Relaxed surfaces of Ba3GeO (Pbcm)

Miller indices refer to the conventional cell with roughly a = 7.5 Å, b = 7.6 Å, c = 21.4 Å. A slab's termination, or an adsorbate's site, needn't be the most stable one. Unless it was free, the lattice is the bulk crystal's, which may come from another functional.

A (223) slab (120 Ba, 40 Ge and 40 O atoms), relaxed in r2SCAN+rVV10 with the first 78 atoms held:
200
Lattice="10.6708 0 0 5.326 45.6551 0 0 0 28.7231" pbc="T T F"
Ba 0.382 1.524 12.062
Ba 8.032 25.183 12.065
Ba 11.115 10.456 12.179
O 5.371 24.715 12.205
O 10.706 24.715 12.205
Ba 10.294 38.975 12.218
Ba 5.081 2.255 12.335
Ge 7.868 33.245 12.282
Ba 13.368 24.229 12.388
Ge 13.121 33.216 12.358
Ba 13.364 41.337 12.415
Ba 10.413 18.408 12.685
Ba 11.054 27.36 12.758
O 5.367 41.599 12.828
O 10.703 41.599 12.828
Ba 5.014 10.187 12.897
Ba 7.986 12.609 12.94
Ba 5.714 19.139 12.959
Ge 2.705 4.409 13.086
Ge 7.984 4.389 13.139
Ba 10.302 35.314 13.265
Ba 8.029 41.845 13.285
Ba 11.002 44.267 13.328
O 5.313 12.855 13.397
O 10.648 12.855 13.397
Ba 4.962 27.094 13.467
Ba 5.603 36.045 13.539
Ba 2.652 13.117 13.809
Ba 13.319 30.225 13.837
Ba 5.609 6.544 13.889
Ge 2.894 21.238 13.867
Ge 8.148 21.209 13.943
Ba 5.722 15.478 14.007
O 5.31 29.739 14.02
O 10.645 29.738 14.02
Ba 15.571 43.998 14.046
Ba 10.308 7.275 14.163
Ba 7.984 29.27 14.159
Ge 13.37 38.183 14.335
Ge 7.978 38.163 14.388
Ba 8.038 1.421 14.564
Ba 5.714 23.416 14.56
O 5.377 0.952 14.703
O 10.712 0.952 14.703
Ba 10.3 15.213 14.716
Ba 5.777 32.348 14.677
Ge 7.874 9.482 14.78
Ba 10.413 24.147 14.834
Ba 2.703 0.466 14.886
Ge 2.457 9.453 14.857
Ba 2.699 17.574 14.914
Ba 5.074 40.301 15.184
Ba 11.06 3.597 15.256
O 5.374 17.836 15.326
O 10.709 17.836 15.326
Ba 10.346 32.079 15.395
Ba 13.319 34.501 15.438
Ba 11.046 41.032 15.458
Ge 8.037 26.301 15.585
Ge 13.317 26.282 15.637
Ba 10.308 11.552 15.764
Ba 8.035 18.082 15.784
Ba 11.008 20.504 15.826
O 5.31 34.747 15.895
O 10.645 34.747 15.895
Ba 4.968 3.331 15.965
Ba 5.609 12.283 16.038
Ba 2.654 6.462 16.335
Ba 7.984 35.009 16.308
Ba 10.941 28.436 16.388
Ge 8.226 43.13 16.365
Ge 13.48 43.101 16.441
O 5.316 5.976 16.518
O 10.651 5.976 16.519
Ba 4.907 20.235 16.544
Ba 11.054 37.37 16.505
Ba 7.99 5.507 16.658
Ba 4.969 29.167 16.661
Ba 10.453 12.17 7.914
Ba 10.96 21.334 7.972
Ba 2.865 14.327 8.074
O 10.767 14.533 8.51
Ba 10.647 38.153 8.52
Ba 7.696 14.605 8.595
Ba 10.605 28.992 8.647
Ge 2.695 6.309 8.77
O 5.201 14.808 8.759
Ba 11.032 8.452 8.886
Ba 4.819 9.105 8.998
Ba 7.735 31.52 8.96
Ba 2.342 3.08 9.138
Ba 10.863 17.145 9.114
Ba 13.528 31.164 9.133
O 10.604 31.378 9.19
Ba 5.247 0.244 9.312
Ge 8.408 22.997 9.294
Ge 13.259 23.061 9.387
O 5.294 31.691 9.387
Ba 10.844 25.24 9.553
Ba 4.92 25.864 9.617
Ge 2.424 11.33 9.744
Ba 7.935 19.701 9.723
Ba 8.267 2.43 9.84
O 5.37 2.608 9.781
Ba 10.82 34.016 9.782
Ge 13 39.799 9.774
Ge 7.992 11.377 9.908
Ba 5.105 17.094 9.864
Ge 8.192 39.985 9.917
O 10.704 2.972 9.999
Ba 5.422 5.226 10.123
O 10.683 19.618 10.143
Ba 10.514 42.152 10.159
Ba 5.751 42.907 10.325
Ba 7.818 36.591 10.441
O 5.452 19.659 10.51
Ba 5.075 33.972 10.481
Ge 13.335 28.198 10.602
Ba 5.03 13.199 10.733
Ba 2.752 19.929 10.655
Ba 5.559 22.321 10.719
Ge 8.224 28.283 10.717
O 10.535 36.497 10.685
Ba 10.593 5.24 11.058
Ba 10.859 14.092 11.071
O 5.319 36.568 11.085
Ba 13.313 36.824 11.219
Ba 5.435 39.224 11.33
Ge 13.438 45.109 11.33
O 5.325 7.959 11.385
O 10.644 7.964 11.395
Ba 7.95 8.378 11.422
Ba 5.524 30.056 11.36
Ge 8.237 44.977 11.47
Ge 8.053 16.243 11.667
Ba 10.403 22.058 11.651
Ba 2.72 7.462 11.768
Ge 2.594 16.271 11.835
Ba 10.316 31.006 11.765
Ge 2.756 14.42 16.888
Ba 13.302 23.229 16.955
Ba 11.032 45.34 16.958
Ba 5.619 8.633 17.072
Ge 7.968 14.448 17.056
Ba 8.072 22.313 17.301
O 5.378 22.727 17.328
O 10.696 22.732 17.338
Ge 13.111 31.369 17.253
Ba 10.497 0.635 17.363
Ge 7.909 31.237 17.393
Ba 5.242 37.122 17.394
Ba 8.035 39.522 17.504
O 5.358 39.778 17.638
Ba 5.163 16.599 17.652
Ba 5.429 25.451 17.665
Ge 7.798 2.408 18.006
Ba 10.463 8.369 18.004
Ba 10.991 17.491 17.99
O 10.813 39.849 18.038
Ge 2.687 2.493 18.121
Ba 2.599 10.761 18.068
O 10.57 11.032 18.213
Ba 5.602 42.374 18.242
Ba 13.53 39.755 18.282
Ba 4.926 33.439 18.398
O 5.339 11.072 18.58
Ba 10.6 25.465 18.6
Ba 10.834 34.194 18.564
O 5.318 27.719 18.724
Ge 8.03 19.314 18.815
Ge 13.156 36.361 18.806
Ba 10.917 13.597 18.859
O 10.651 28.083 18.942
Ba 7.754 28.26 18.883
Ge 8.347 36.547 18.949
Ba 10.528 42.33 18.941
Ba 8.087 10.99 19
Ge 2.927 19.361 18.98
Ba 11.101 4.827 19.106
Ba 5.178 5.45 19.17
Ge 2.763 7.63 19.336
O 5.383 44.655 19.336
Ge 7.614 7.694 19.429
Ba 10.775 30.447 19.411
O 10.744 44.968 19.533
Ba 5.159 13.546 19.609
Ba 13.679 27.611 19.585
Ba 7.82 45.182 19.59
Ba 11.203 21.586 19.725
Ba 4.99 22.239 19.837
Ba 13.612 44.826 19.763
O 10.821 15.883 19.964
Ge 13.327 24.382 19.953
Ba 5.417 1.698 20.076
Ba 8.326 16.086 20.128
O 5.254 16.157 20.213
Ba 10.701 38.193 20.203
Ba 2.486 16.364 20.649
Ba 5.061 9.357 20.751
Ba 5.569 18.521 20.809

A (121) slab (96 Ba, 32 Ge and 32 O atoms), relaxed in r2SCAN+rVV10 with the first 70 atoms held:
160
Lattice="16.869 0 0 6.746 21.6434 0 0 0 29.8926" pbc="T T F"
Ba 2.038 1.16 12.229
Ba 8.075 8.886 12.209
Ba 4.959 11.195 12.208
Ba 10.033 1.126 12.447
Ge 11.005 19.673 12.429
Ge 15.995 8.845 12.463
Ba 18.925 19.632 12.683
O 7.577 11.492 12.824
O 12.677 0.658 12.9
Ba 2.038 5.671 12.941
Ba 13.108 3.354 12.973
Ge 15.969 14.167 13.03
Ba 13.758 17.276 12.984
Ba 10.033 5.636 13.159
Ba 21.828 17.247 13.164
Ba 15.295 0.186 13.395
Ba 10.221 11.797 13.4
Ge 4.285 3.266 13.529
Ba 6.496 0.157 13.575
Ba 18.216 11.763 13.618
Ba 7.146 14.079 13.586
O 12.677 5.941 13.734
O 7.577 16.775 13.658
Ba 8.075 19.444 13.876
Ge 4.259 8.588 14.095
Ba 10.221 16.307 14.112
Ge 15.995 19.404 14.13
Ba 12.179 8.548 14.35
Ba 18.216 16.273 14.33
Ba 15.295 6.238 14.351
Ba 6.496 6.21 14.531
O 12.638 11.229 14.491
O 0.869 0.395 14.567
Ge 20.927 13.896 14.748
Ba 13.176 13.892 14.774
Ge 9.45 3.011 15.145
Ba 17.201 3.015 15.119
O 12.638 16.512 15.325
O 17.738 5.678 15.401
Ba 7.012 10.697 15.362
Ba 18.198 8.359 15.543
Ba 15.082 10.668 15.542
Ba 12.161 0.634 15.563
Ba 3.286 0.599 15.78
Ge 9.249 8.319 15.797
Ge 21.128 19.146 15.762
Ba 12.179 19.106 16.016
O 5.931 0.132 16.234
O 17.7 10.966 16.158
Ba 6.362 2.828 16.307
Ba 12.161 5.144 16.275
Ba 7.012 16.75 16.317
Ge 9.223 13.641 16.364
Ba 3.286 5.11 16.492
Ba 15.082 16.721 16.497
Ba 20.344 11.271 16.734
Ba 15.295 21.303 16.729
Ge 14.408 2.74 16.863
Ba 17.269 13.553 16.919
Ba 23.365 21.274 16.909
Ba 11.47 11.236 16.951
O 17.7 16.249 16.992
O 5.931 5.415 17.068
Ba 18.198 18.918 17.21
Ge 14.382 8.061 17.429
Ba 20.344 15.781 17.446
Ge 9.249 18.878 17.464
Ba 8.549 5.712 17.684
Ba 5.433 8.021 17.683
Ba 11.47 15.747 17.663
Ba 13.402 4.366 8.15
O 14.384 2.259 8.422
Ba 8.885 1.788 8.833
Ba 3.951 12.113 8.753
Ge 6.207 3.948 8.899
Ba 14.199 9.114 8.886
O 14.378 6.681 9.043
Ba 11.767 12.047 9.045
Ba 16.522 1.635 9.239
Ba 2.95 3.966 9.403
Ba 8.656 6.317 9.435
Ba 8.956 20.44 9.436
Ge 5.824 9.577 9.645
O 14.145 11.904 9.637
Ba 20.666 17.947 9.594
Ge 17.676 20.121 9.618
O 2.528 1.223 9.69
Ba 11.879 17.474 9.831
Ba 5.191 1.036 9.949
Ba 13.077 0.848 10.02
Ba 16.639 6.265 10.086
Ba 16.825 11.951 10.104
Ba 7.988 12.138 10.224
Ba 14.179 14.566 10.313
Ge 10.887 3.842 10.407
Ge 5.694 14.525 10.395
O 14.223 17.238 10.45
O 2.486 6.302 10.49
Ba 16.954 17.105 10.526
Ba 14.715 20 10.651
Ba 5.176 6.592 10.793
Ge 11.107 9.372 10.823
Ba 19.287 8.927 10.897
O 19.281 11.734 10.922
Ba 7.988 16.674 10.923
Ge 22.975 19.941 10.902
O 7.627 0.921 11.135
Ba 12.918 6.616 11.144
Ge 11.006 14.488 11.342
Ba 19.67 14.444 11.6
O 19.391 17.101 11.815
Ba 7.227 3.566 11.885
Ge 16.248 3.558 11.93
O 7.683 6.25 11.953
Ba 13.742 11.174 12.118
Ba 16.635 5.733 17.775
O 5.825 10.657 17.94
Ba 6.281 13.341 18.007
Ge 14.129 13.349 17.962
O 17.732 21.45 18.078
Ba 10.707 2.463 18.293
Ge 2.502 2.419 18.55
Ba 17.459 10.291 18.748
O 5.88 15.986 18.757
Ba 5.52 0.233 18.969
O 11.096 5.173 18.971
Ba 11.09 7.98 18.996
Ge 14.148 18.609 18.99
Ge 2.401 7.535 19.07
Ba 8.332 10.315 19.099
Ba 22.408 18.55 19.242
O 11.022 10.605 19.402
O 22.9 21.312 19.443
Ba 20.169 21.446 19.366
Ge 7.814 2.382 19.497
Ge 19.49 13.065 19.486
Ba 16.198 2.341 19.58
Ba 5.52 4.769 19.669
Ba 13.552 4.956 19.788
Ba 13.738 10.642 19.806
Ba 8.317 15.87 19.944
Ba 17.299 16.059 19.872
Ba 8.375 21.076 20.061
Ge 7.684 7.33 20.248
O 10.98 15.684 20.203
O 16.232 5.003 20.255
Ge 19.447 18.429 20.274
Ba 16.457 20.603 20.298
Ba 4.852 10.59 20.458
Ba 10.558 12.941 20.49
Ba 11.297 18.111 20.456
Ba 13.855 15.271 20.654
Ba 1.741 4.86 20.848
O 15.999 10.226 20.849
Ba 16.178 7.792 21.006
Ge 7.301 12.959 20.993
Ba 9.557 4.794 21.139
Ba 21.492 15.119 21.059
O 15.993 14.647 21.471
Ba 16.975 12.541 21.743

A (212) slab (96 Ba, 32 Ge and 32 O atoms), relaxed in r2SCAN+rVV10 with the first 72 atoms held:
160
Lattice="16.8749 0 0 3.3718 22.4182 0 0 0 29.385" pbc="T T F"
Ge 16.279 8.379 12.221
Ge 10.982 2.803 12.313
Ba 13.252 5.189 12.296
Ge 4.231 14.012 12.313
Ba 11.444 22.009 12.306
Ba 10.059 11.65 12.408
Ge 9.073 19.656 12.437
Ba 2.043 10.857 12.487
Ba 6.987 16.463 12.499
Ba 15.04 17.279 12.492
Ba 2.766 2.937 12.736
Ba 12.89 14.146 12.736
Ba 18.022 19.742 12.709
Ba 7.763 8.553 12.774
O 2.488 0.252 13.102
O 7.627 5.841 13.066
O 12.689 11.449 13.065
O 17.673 17.062 13.103
Ba 7.349 3.156 13.431
Ba 17.473 14.365 13.431
Ba 5.724 19.958 13.394
Ba 12.34 8.769 13.458
Ge 4.414 8.855 13.731
Ba 15.322 11.232 13.676
Ba 6.501 12.048 13.669
Ba 11.444 17.654 13.681
Ba 3.429 16.861 13.76
Ba 13.738 0.903 13.872
Ge 16.008 3.29 13.854
Ba 2.043 6.502 13.861
Ge 9.257 14.499 13.854
Ge 14.084 20.133 13.947
Ba 4.917 0.231 14.335
Ba 10.059 5.807 14.252
O 7.55 0.759 14.71
O 12.689 6.349 14.675
O 17.751 11.957 14.674
O 5.86 17.57 14.711
Ba 10.18 1.301 15.133
Ba 15.322 6.877 15.05
Ge 9.527 9.394 15.438
Ba 1.321 0.606 15.524
Ge 4.231 3.819 15.531
Ba 6.501 6.205 15.513
Ge 14.354 15.028 15.531
Ba 3.307 12.666 15.625
Ba 12.166 11.872 15.704
Ba 17.11 17.478 15.716
Ba 8.289 18.294 15.709
Ge 19.197 20.671 15.654
Ba 11.27 20.757 15.927
Ba 12.89 3.952 15.954
Ba 17.886 9.569 15.991
Ba 6.138 15.161 15.954
O 12.612 1.267 16.319
O 17.751 6.857 16.283
O 5.937 12.465 16.282
O 10.922 18.077 16.32
Ba 17.473 4.172 16.649
Ba 10.721 15.381 16.649
Ba 15.848 20.973 16.611
Ba 5.589 9.785 16.676
Ge 14.537 9.871 16.948
Ba 8.571 12.248 16.893
Ba 16.624 13.064 16.886
Ba 4.693 18.67 16.898
Ba 13.552 17.876 16.977
Ba 6.987 1.919 17.089
Ge 9.257 4.305 17.072
Ba 12.166 7.518 17.079
Ge 2.505 15.514 17.072
Ge 7.332 21.148 17.164
Ba 5.357 21.593 7.753
O 7.584 21.149 8.572
Ba 9.975 21.896 8.644
O 14.402 9.354 8.817
Ba 3.758 4.047 9.113
Ba 13.619 7.131 9.076
Ba 8.835 9.709 9.178
Ba 13.841 15.274 9.243
Ba 18.409 20.8 9.172
Ba 16.541 10.163 9.334
Ge 1.066 1.887 9.392
Ba 4.998 16.069 9.44
Ge 6.071 7.522 9.507
Ba 2.363 12.848 9.468
Ba 7.641 18.78 9.524
Ba 9.372 1.818 9.6
Ge 10.929 13.247 9.578
Ge 15.903 18.828 9.739
Ba 14.433 2.472 9.839
O 12.429 21.811 9.931
O 2.545 10.49 9.99
Ba 7.738 13.449 9.958
O 7.36 16.108 9.993
Ba 12.74 19.167 10.014
O 14.528 4.834 10.092
Ba 2.768 7.872 10.101
Ba 13.089 10.876 10.251
Ba 18.055 16.641 10.393
Ba 8.65 5.54 10.535
Ba 5.246 10.466 10.511
Ge 4.197 19.125 10.513
Ge 6.17 2.241 10.577
Ge 16.13 13.369 10.691
Ba 10.193 16.089 10.657
Ba 7.081 22.413 10.806
Ba 16.905 5.04 10.937
Ge 10.834 7.923 10.88
Ba 15.126 21.777 11.139
O 2.761 5.303 11.228
O 7.671 11.027 11.275
O 12.685 16.578 11.306
O 17.754 22.07 11.346
Ba 16.891 0.352 11.98
Ba 5.199 5.888 12.048
Ba 15.04 1.22 17.337
Ba 3.348 6.756 17.404
O 5.857 7.456 18.039
O 10.926 12.949 18.079
O 15.94 18.5 18.11
O 0.603 1.805 18.157
Ba 8.485 7.75 18.246
Ba 3.334 2.068 18.448
Ge 12.776 21.604 18.505
Ba 16.53 7.113 18.579
Ba 13.418 13.438 18.728
Ge 7.481 16.158 18.694
Ge 14.069 4.868 18.808
Ba 11.588 1.568 18.85
Ge 2.539 10.401 18.872
Ba 18.365 19.061 18.874
Ba 5.556 12.885 18.992
Ba 10.522 18.65 19.134
O 5.711 2.274 19.293
Ba 3.968 21.654 19.284
Ba 10.871 10.36 19.371
O 16.251 13.418 19.392
Ba 15.873 16.078 19.427
O 4.191 19.036 19.395
Ba 5.806 4.636 19.546
O 11.182 7.715 19.454
Ge 7.708 10.698 19.646
Ba 10.867 5.29 19.785
Ge 12.682 16.28 19.807
Ba 15.969 10.747 19.861
Ba 18.612 13.457 19.945
Ba 4.373 16.679 19.917
Ge 17.54 22.004 19.878
Ge 2.298 5.222 19.993
Ba 9.77 14.252 20.142
Ba 7.07 19.364 20.051
Ba 5.202 8.726 20.213
Ba 14.776 19.818 20.207
Ba 16.481 3.061 20.272
Ba 9.991 22.396 20.309
O 9.209 20.172 20.568
Ba 13.636 7.63 20.741
O 16.026 8.377 20.812
Ba 1.378 7.934 21.632

A (001) slab (24 Ba, 8 Ge and 8 O atoms), relaxed in r2SCAN+rVV10 with the first 20 atoms held:
40
Lattice="7.5432 0 0 0 7.5476 0 0 0 34.8978" pbc="T T F"
Ba 1.344 1.811 13.245
Ge 5.6 2.14 13.245
Ba 6.199 5.585 13.245
Ge 1.944 5.914 13.245
Ba 4.018 0.281 15.528
Ba 3.526 4.054 15.528
O 1.886 1.93 15.919
O 5.657 5.704 15.919
Ba 7.339 3.604 16.309
Ba 0.204 7.378 16.309
Ba 2.421 1.887 18.589
Ge 5.697 1.887 18.589
Ge 1.846 5.661 18.589
Ba 5.122 5.661 18.589
Ba 7.339 0.17 20.87
Ba 0.204 3.944 20.87
O 1.886 1.844 21.26
O 5.657 5.618 21.26
Ba 4.018 3.493 21.651
Ba 3.526 7.267 21.651
Ba 2.198 1.945 7.791
Ba 5.345 5.719 7.791
Ge 5.545 1.916 8.393
Ge 1.998 5.69 8.393
Ba 7.484 3.771 10.251
Ba 0.059 7.545 10.251
O 1.882 1.937 10.457
O 5.661 5.711 10.457
Ba 3.86 0.141 10.849
Ba 3.683 3.915 10.849
Ba 1.312 1.961 23.937
Ba 6.231 5.735 23.937
Ge 5.539 1.683 24.067
Ge 2.005 5.457 24.067
Ba 3.951 3.649 26.293
Ba 3.592 7.422 26.293
O 1.722 1.817 26.46
O 5.821 5.591 26.46
Ba 7.353 0.111 27.093
Ba 0.19 3.885 27.093
